Relaxed structures from a DFT study of atomic Cl adsorbed on Ru(0001)

They can include metastable forms and reference structures, such as a clean host or a free molecule. Learned potentials proposed many of the starting structures, and made any amorphous part.

A slab (ClRu64), relaxed in rev-vdW-DF2 with the first 32 atoms held:
65
Lattice="10.8425 0 0 -5.4212 9.3898 0 0 0 22.5" pbc="T T F"
Ru 0 1.565 6
Ru 2.711 1.565 6
Ru 5.421 1.565 6
Ru 8.132 1.565 6
Ru -1.355 3.912 6
Ru 1.355 3.912 6
Ru 4.066 3.912 6
Ru 6.777 3.912 6
Ru -2.711 6.26 6
Ru 0 6.26 6
Ru 2.711 6.26 6
Ru 5.421 6.26 6
Ru -4.066 8.607 6
Ru -1.355 8.607 6
Ru 1.355 8.607 6
Ru 4.066 8.607 6
Ru 1.355 0.783 8.138
Ru 4.066 0.783 8.138
Ru 6.777 0.783 8.138
Ru 9.487 0.783 8.138
Ru 0 3.13 8.138
Ru 2.711 3.13 8.138
Ru 5.421 3.13 8.138
Ru 8.132 3.13 8.138
Ru -1.355 5.477 8.138
Ru 1.355 5.477 8.138
Ru 4.066 5.477 8.138
Ru 6.777 5.477 8.138
Ru -2.711 7.825 8.138
Ru 0 7.825 8.138
Ru 2.711 7.825 8.138
Ru 5.421 7.825 8.138
Ru -0.001 1.565 10.27
Ru 2.716 1.567 10.267
Ru 5.434 1.566 10.273
Ru 8.139 1.556 10.273
Ru -1.344 3.911 10.273
Ru 1.364 3.905 10.269
Ru 4.072 3.905 10.268
Ru 6.779 3.911 10.272
Ru -2.705 6.249 10.273
Ru 0.004 6.259 10.268
Ru 2.717 6.256 10.267
Ru 5.431 6.258 10.268
Ru -4.065 8.602 10.268
Ru -1.344 8.601 10.266
Ru 1.359 8.604 10.268
Ru 4.076 8.603 10.269
Ru 1.354 0.783 12.345
Ru 4.072 0.782 12.342
Ru 6.793 0.781 12.329
Ru 9.476 0.781 12.329
Ru -0.004 3.14 12.329
Ru 5.432 3.14 12.33
Ru 8.136 3.128 12.332
Ru 2.715 3.168 12.33
Ru -1.346 5.464 12.329
Ru 1.358 5.477 12.331
Ru 4.066 5.477 12.331
Ru 6.773 5.463 12.33
Ru -2.707 7.82 12.342
Ru 0.035 7.805 12.328
Ru 2.712 7.823 12.331
Ru 5.39 7.802 12.331
Cl 2.708 0.001 14.257

A slab (ClRu64), relaxed in rev-vdW-DF2 with the first 32 atoms held:
65
Lattice="10.8425 0 0 -5.4212 9.3898 0 0 0 22.5" pbc="T T F"
Ru 0 1.565 6
Ru 2.711 1.565 6
Ru 5.421 1.565 6
Ru 8.132 1.565 6
Ru -1.355 3.912 6
Ru 1.355 3.912 6
Ru 4.066 3.912 6
Ru 6.777 3.912 6
Ru -2.711 6.26 6
Ru 0 6.26 6
Ru 2.711 6.26 6
Ru 5.421 6.26 6
Ru -4.066 8.607 6
Ru -1.355 8.607 6
Ru 1.355 8.607 6
Ru 4.066 8.607 6
Ru 1.355 0.783 8.138
Ru 4.066 0.783 8.138
Ru 6.777 0.783 8.138
Ru 9.487 0.783 8.138
Ru 0 3.13 8.138
Ru 2.711 3.13 8.138
Ru 5.421 3.13 8.138
Ru 8.132 3.13 8.138
Ru -1.355 5.477 8.138
Ru 1.355 5.477 8.138
Ru 4.066 5.477 8.138
Ru 6.777 5.477 8.138
Ru -2.711 7.825 8.138
Ru 0 7.825 8.138
Ru 2.711 7.825 8.138
Ru 5.421 7.825 8.138
Ru -1.349 8.603 10.247
Ru 0.006 1.561 10.27
Ru 2.721 1.566 10.273
Ru 5.424 1.566 10.273
Ru 8.139 1.56 10.269
Ru -1.348 3.908 10.269
Ru 1.364 3.908 10.273
Ru 4.073 3.91 10.266
Ru 6.782 3.909 10.273
Ru -2.709 6.256 10.273
Ru 0.011 6.256 10.273
Ru 2.719 6.255 10.268
Ru 5.427 6.254 10.266
Ru -4.061 8.598 10.273
Ru 1.364 8.6 10.273
Ru 4.074 8.602 10.272
Ru 1.327 0.799 12.321
Ru 6.814 0.802 12.322
Ru 9.49 0.776 12.331
Ru 0.007 3.13 12.332
Ru 2.713 3.139 12.329
Ru 5.426 3.14 12.329
Ru 8.135 3.128 12.33
Ru -1.353 5.436 12.322
Ru 1.366 5.468 12.329
Ru 4.067 5.477 12.336
Ru 6.772 5.468 12.33
Ru 2.725 7.82 12.328
Ru 5.414 7.82 12.329
Ru 4.069 0.79 12.354
Ru -2.716 7.817 12.356
Ru 0.012 7.817 12.356
Cl -1.347 8.603 14.261

A slab (ClRu64), relaxed in rev-vdW-DF2 with the first 32 atoms held:
65
Lattice="10.8425 0 0 -5.4212 9.3898 0 0 0 22.5" pbc="T T F"
Ru 0 1.565 6
Ru 2.711 1.565 6
Ru 5.421 1.565 6
Ru 8.132 1.565 6
Ru -1.355 3.912 6
Ru 1.355 3.912 6
Ru 4.066 3.912 6
Ru 6.777 3.912 6
Ru -2.711 6.26 6
Ru 0 6.26 6
Ru 2.711 6.26 6
Ru 5.421 6.26 6
Ru -4.066 8.607 6
Ru -1.355 8.607 6
Ru 1.355 8.607 6
Ru 4.066 8.607 6
Ru 1.355 0.783 8.138
Ru 4.066 0.783 8.138
Ru 6.777 0.783 8.138
Ru 9.487 0.783 8.138
Ru 0 3.13 8.138
Ru 2.711 3.13 8.138
Ru 5.421 3.13 8.138
Ru 8.132 3.13 8.138
Ru -1.355 5.477 8.138
Ru 1.355 5.477 8.138
Ru 4.066 5.477 8.138
Ru 6.777 5.477 8.138
Ru -2.711 7.825 8.138
Ru 0 7.825 8.138
Ru 2.711 7.825 8.138
Ru 5.421 7.825 8.138
Ru 2.716 6.257 10.245
Ru 0.005 1.562 10.272
Ru 2.717 1.561 10.268
Ru 5.429 1.562 10.271
Ru 8.138 1.563 10.265
Ru -1.351 3.908 10.265
Ru 1.355 3.909 10.272
Ru 4.076 3.909 10.271
Ru 6.784 3.908 10.266
Ru -2.704 6.255 10.271
Ru 0.003 6.252 10.271
Ru 5.429 6.253 10.272
Ru -4.06 8.604 10.268
Ru -1.35 8.604 10.268
Ru 1.364 8.609 10.271
Ru 4.069 8.609 10.272
Ru 1.357 0.781 12.328
Ru 4.071 0.783 12.33
Ru 6.776 0.791 12.328
Ru 9.491 0.793 12.328
Ru -0.007 3.121 12.328
Ru 2.711 3.09 12.32
Ru 5.431 3.122 12.327
Ru 8.131 3.131 12.334
Ru -1.364 5.472 12.328
Ru 6.789 5.473 12.327
Ru -2.71 7.82 12.33
Ru -0.029 7.842 12.319
Ru 5.457 7.844 12.32
Ru 1.349 5.471 12.352
Ru 4.076 5.471 12.352
Ru 2.712 7.834 12.352
Cl 2.717 6.255 14.257
